Relaxed structures from a DFT study of a single Ru adatom at a B step (with a triangular microfacet), with Ag in every third site of its edge, of Ru(0001)

They can include metastable forms and reference structures, such as a clean host or a free molecule. Learned potentials proposed many of the starting structures, and made any amorphous part.

A clean slab (AgRu107, net moment 2.5 μB), relaxed in r2SCAN+rVV10 with the first 54 atoms held:
108
Lattice="8.0898 0 0 0 19.1606 0 0 0 24.7" pbc="T T F"
Ru 1.348 0.453 2
Ru 4.044 0.453 2
Ru 6.741 0.453 2
Ru 1.348 11.552 2.346
Ru 4.044 11.552 2.346
Ru 6.741 11.552 2.346
Ru -0.001 2.73 2.518
Ru 2.696 2.73 2.518
Ru 5.393 2.73 2.518
Ru -0.001 13.829 2.864
Ru 2.696 13.829 2.864
Ru 5.393 13.829 2.864
Ru 1.348 5.007 3.037
Ru 4.044 5.007 3.037
Ru 6.741 5.007 3.037
Ru 1.348 16.106 3.382
Ru 4.044 16.106 3.382
Ru 6.741 16.106 3.382
Ru -0.001 7.284 3.555
Ru 2.696 7.284 3.555
Ru 5.393 7.284 3.555
Ru -0.001 18.383 3.901
Ru 2.696 18.383 3.901
Ru 5.393 18.383 3.901
Ru 1.348 9.561 4.074
Ru 4.044 9.561 4.074
Ru 6.741 9.561 4.074
Ru 1.348 1.499 4.419
Ru 4.044 1.499 4.419
Ru 6.741 1.499 4.419
Ru -0.001 11.838 4.592
Ru 2.696 11.838 4.592
Ru 5.393 11.838 4.592
Ru -0.001 3.776 4.937
Ru 2.696 3.776 4.937
Ru 5.393 3.776 4.937
Ru 1.348 14.116 5.11
Ru 4.044 14.116 5.11
Ru 6.741 14.116 5.11
Ru 1.348 6.053 5.456
Ru 4.044 6.053 5.456
Ru 6.741 6.053 5.456
Ru -0.001 16.393 5.629
Ru 2.696 16.393 5.629
Ru 5.393 16.393 5.629
Ru -0.001 8.33 5.974
Ru 2.696 8.33 5.974
Ru 5.393 8.33 5.974
Ru 1.348 18.67 6.147
Ru 4.044 18.67 6.147
Ru 6.741 18.67 6.147
Ru 1.348 10.608 6.493
Ru 4.044 10.608 6.493
Ru 6.741 10.608 6.493
Ru 2.696 1.809 6.67
Ru 5.394 1.806 6.668
Ru 8.088 1.806 6.668
Ru 2.696 12.895 7.017
Ru 5.401 12.901 7.006
Ru 8.081 12.901 7.006
Ru 1.347 4.068 7.191
Ru 4.045 4.068 7.191
Ru 6.741 4.069 7.192
Ru 1.345 15.182 7.53
Ru 4.047 15.182 7.53
Ru 6.741 15.18 7.541
Ru 2.696 6.336 7.691
Ru 5.394 6.347 7.698
Ru 8.088 6.347 7.698
Ru -0.001 17.449 8.036
Ru 2.696 17.444 8.037
Ru 5.393 17.449 8.036
Ru 1.347 8.622 8.222
Ru 4.045 8.622 8.222
Ru 6.741 8.623 8.214
Ru 1.349 0.562 8.562
Ru 4.043 0.562 8.562
Ru 6.741 0.559 8.559
Ru 0.012 10.887 8.727
Ru 2.696 10.927 8.727
Ru 5.38 10.887 8.727
Ru 0 2.875 9.092
Ru 2.696 2.869 9.085
Ru 5.392 2.875 9.092
Ru 1.349 13.217 9.24
Ru 4.044 13.217 9.24
Ru 6.741 13.225 9.286
Ru 1.343 5.133 9.534
Ru 4.05 5.133 9.534
Ru 6.741 5.109 9.528
Ru 2.696 15.441 9.7
Ru 0.001 15.463 9.709
Ru 5.391 15.463 9.709
Ru 0.017 7.425 10.047
Ru 2.696 7.387 10.034
Ru 5.376 7.425 10.047
Ru 1.349 17.774 10.211
Ru 4.043 17.774 10.211
Ru 6.741 17.768 10.21
Ru 6.741 9.674 10.549
Ru 1.327 9.628 10.552
Ru 4.065 9.628 10.552
Ru 2.696 0.771 10.685
Ru 5.394 0.77 10.684
Ru 8.088 0.77 10.684
Ru 5.475 11.86 11.013
Ru 8.007 11.86 11.013
Ag 2.696 11.992 11.363

A clean slab (AgRu107), relaxed in PBEsol with the first 54 atoms held:
108
Lattice="8.0733 0 0 0 19.1215 0 0 0 24.6496" pbc="T T F"
Ru 1.345 0.452 1.996
Ru 4.036 0.452 1.996
Ru 6.727 0.452 1.996
Ru 1.345 11.528 2.341
Ru 4.036 11.528 2.341
Ru 6.727 11.528 2.341
Ru -0.001 2.725 2.513
Ru 2.691 2.725 2.513
Ru 5.382 2.725 2.513
Ru -0.001 13.8 2.858
Ru 2.691 13.8 2.858
Ru 5.382 13.8 2.858
Ru 1.345 4.997 3.03
Ru 4.036 4.997 3.03
Ru 6.727 4.997 3.03
Ru 1.345 16.073 3.375
Ru 4.036 16.073 3.375
Ru 6.727 16.073 3.375
Ru -0.001 7.269 3.548
Ru 2.691 7.269 3.548
Ru 5.382 7.269 3.548
Ru -0.001 18.345 3.893
Ru 2.691 18.345 3.893
Ru 5.382 18.345 3.893
Ru 1.345 9.542 4.065
Ru 4.036 9.542 4.065
Ru 6.727 9.542 4.065
Ru 1.345 1.496 4.41
Ru 4.036 1.496 4.41
Ru 6.727 1.496 4.41
Ru -0.001 11.814 4.582
Ru 2.691 11.814 4.582
Ru 5.382 11.814 4.582
Ru -0.001 3.769 4.927
Ru 2.691 3.769 4.927
Ru 5.382 3.769 4.927
Ru 1.345 14.087 5.1
Ru 4.036 14.087 5.1
Ru 6.727 14.087 5.1
Ru 1.345 6.041 5.445
Ru 4.036 6.041 5.445
Ru 6.727 6.041 5.445
Ru -0.001 16.359 5.617
Ru 2.691 16.359 5.617
Ru 5.382 16.359 5.617
Ru -0.001 8.313 5.962
Ru 2.691 8.313 5.962
Ru 5.382 8.313 5.962
Ru 1.345 18.632 6.134
Ru 4.036 18.632 6.134
Ru 6.727 18.632 6.134
Ru 1.345 10.586 6.479
Ru 4.036 10.586 6.479
Ru 6.727 10.586 6.479
Ru 2.691 1.804 6.657
Ru 5.383 1.801 6.656
Ru 8.072 1.801 6.656
Ru 2.691 12.867 7.004
Ru 5.389 12.873 6.991
Ru 8.065 12.873 6.991
Ru 1.345 4.06 7.178
Ru 4.037 4.06 7.178
Ru 6.727 4.06 7.18
Ru 1.342 15.149 7.516
Ru 4.039 15.149 7.516
Ru 6.727 15.147 7.527
Ru 2.691 6.322 7.677
Ru 5.383 6.332 7.683
Ru 8.072 6.332 7.683
Ru -0.001 17.411 8.02
Ru 2.691 17.406 8.021
Ru 5.382 17.411 8.02
Ru 1.345 8.604 8.208
Ru 4.036 8.604 8.208
Ru 6.727 8.603 8.198
Ru 1.346 0.562 8.544
Ru 4.035 0.562 8.544
Ru 6.727 0.559 8.541
Ru 0.012 10.864 8.711
Ru 2.691 10.9 8.711
Ru 5.37 10.864 8.711
Ru 0 2.866 9.078
Ru 2.691 2.86 9.072
Ru 5.381 2.866 9.078
Ru 1.345 13.188 9.225
Ru 4.037 13.188 9.225
Ru 6.727 13.193 9.268
Ru 1.34 5.123 9.517
Ru 4.041 5.123 9.517
Ru 6.727 5.101 9.513
Ru 0.001 15.432 9.693
Ru 2.691 15.412 9.684
Ru 5.38 15.432 9.693
Ru 0.014 7.405 10.028
Ru 2.691 7.369 10.018
Ru 5.367 7.405 10.028
Ru 1.346 17.733 10.19
Ru 4.035 17.733 10.19
Ru 6.727 17.728 10.189
Ru 1.322 9.604 10.535
Ru 4.059 9.604 10.535
Ru 6.727 9.649 10.531
Ru 2.691 0.764 10.661
Ru 5.383 0.762 10.661
Ru 8.072 0.762 10.661
Ru 5.463 11.83 10.994
Ru 7.991 11.83 10.994
Ag 2.691 11.945 11.315

A clean slab (AgRu107), relaxed in RPBE with the first 54 atoms held:
108
Lattice="8.2032 0 0 0 19.4292 0 0 0 25.0463" pbc="T T F"
Ru 1.367 0.46 2.028
Ru 4.101 0.46 2.028
Ru 6.835 0.46 2.028
Ru 1.367 11.714 2.379
Ru 4.101 11.714 2.379
Ru 6.835 11.714 2.379
Ru -0.001 2.769 2.554
Ru 2.734 2.769 2.554
Ru 5.468 2.769 2.554
Ru -0.001 14.023 2.904
Ru 2.734 14.023 2.904
Ru 5.468 14.023 2.904
Ru 1.367 5.077 3.079
Ru 4.101 5.077 3.079
Ru 6.835 5.077 3.079
Ru 1.367 16.331 3.43
Ru 4.101 16.331 3.43
Ru 6.835 16.331 3.43
Ru -0.001 7.386 3.605
Ru 2.734 7.386 3.605
Ru 5.468 7.386 3.605
Ru -0.001 18.64 3.955
Ru 2.734 18.64 3.955
Ru 5.468 18.64 3.955
Ru 1.367 9.695 4.131
Ru 4.101 9.695 4.131
Ru 6.835 9.695 4.131
Ru 1.367 1.52 4.481
Ru 4.101 1.52 4.481
Ru 6.835 1.52 4.481
Ru -0.001 12.005 4.656
Ru 2.734 12.005 4.656
Ru 5.468 12.005 4.656
Ru -0.001 3.829 5.007
Ru 2.734 3.829 5.007
Ru 5.468 3.829 5.007
Ru 1.367 14.313 5.182
Ru 4.101 14.313 5.182
Ru 6.835 14.313 5.182
Ru 1.367 6.138 5.532
Ru 4.101 6.138 5.532
Ru 6.835 6.138 5.532
Ru -0.001 16.622 5.707
Ru 2.734 16.622 5.707
Ru 5.468 16.622 5.707
Ru -0.001 8.447 6.058
Ru 2.734 8.447 6.058
Ru 5.468 8.447 6.058
Ru 1.367 18.931 6.233
Ru 4.101 18.931 6.233
Ru 6.835 18.931 6.233
Ru 1.367 10.756 6.584
Ru 4.101 10.756 6.584
Ru 6.835 10.756 6.584
Ru 2.734 1.833 6.761
Ru 5.469 1.829 6.76
Ru 8.202 1.829 6.76
Ru 2.734 13.074 7.114
Ru 5.476 13.081 7.101
Ru 8.195 13.081 7.101
Ru 1.367 4.126 7.291
Ru 4.101 4.126 7.291
Ru 6.835 4.126 7.293
Ru 1.364 15.393 7.635
Ru 4.104 15.393 7.635
Ru 6.835 15.392 7.646
Ru 2.734 6.425 7.798
Ru 5.469 6.435 7.805
Ru 8.202 6.435 7.805
Ru -0.001 17.693 8.148
Ru 2.734 17.687 8.149
Ru 5.469 17.693 8.148
Ru 1.367 8.742 8.339
Ru 4.101 8.742 8.339
Ru 6.835 8.742 8.329
Ru 1.368 0.572 8.684
Ru 4.1 0.572 8.684
Ru 6.835 0.568 8.681
Ru 0.012 11.038 8.851
Ru 5.456 11.038 8.851
Ru 2.734 11.08 8.853
Ru 0 2.914 9.213
Ru 2.734 2.907 9.206
Ru 5.468 2.914 9.213
Ru 1.367 13.399 9.365
Ru 4.101 13.399 9.365
Ru 6.835 13.408 9.412
Ru 1.361 5.205 9.663
Ru 4.107 5.205 9.663
Ru 6.835 5.182 9.658
Ru 0.001 15.681 9.84
Ru 2.734 15.658 9.83
Ru 5.467 15.681 9.84
Ru 0.017 7.529 10.185
Ru 2.734 7.49 10.173
Ru 5.451 7.529 10.185
Ru 1.368 18.021 10.35
Ru 4.1 18.021 10.35
Ru 6.835 18.015 10.349
Ru 1.344 9.758 10.699
Ru 4.123 9.758 10.699
Ru 6.835 9.805 10.696
Ru 2.734 0.772 10.835
Ru 5.469 0.77 10.834
Ru 8.202 0.77 10.834
Ru 5.56 12.023 11.168
Ru 8.111 12.023 11.168
Ag 2.734 12.172 11.571
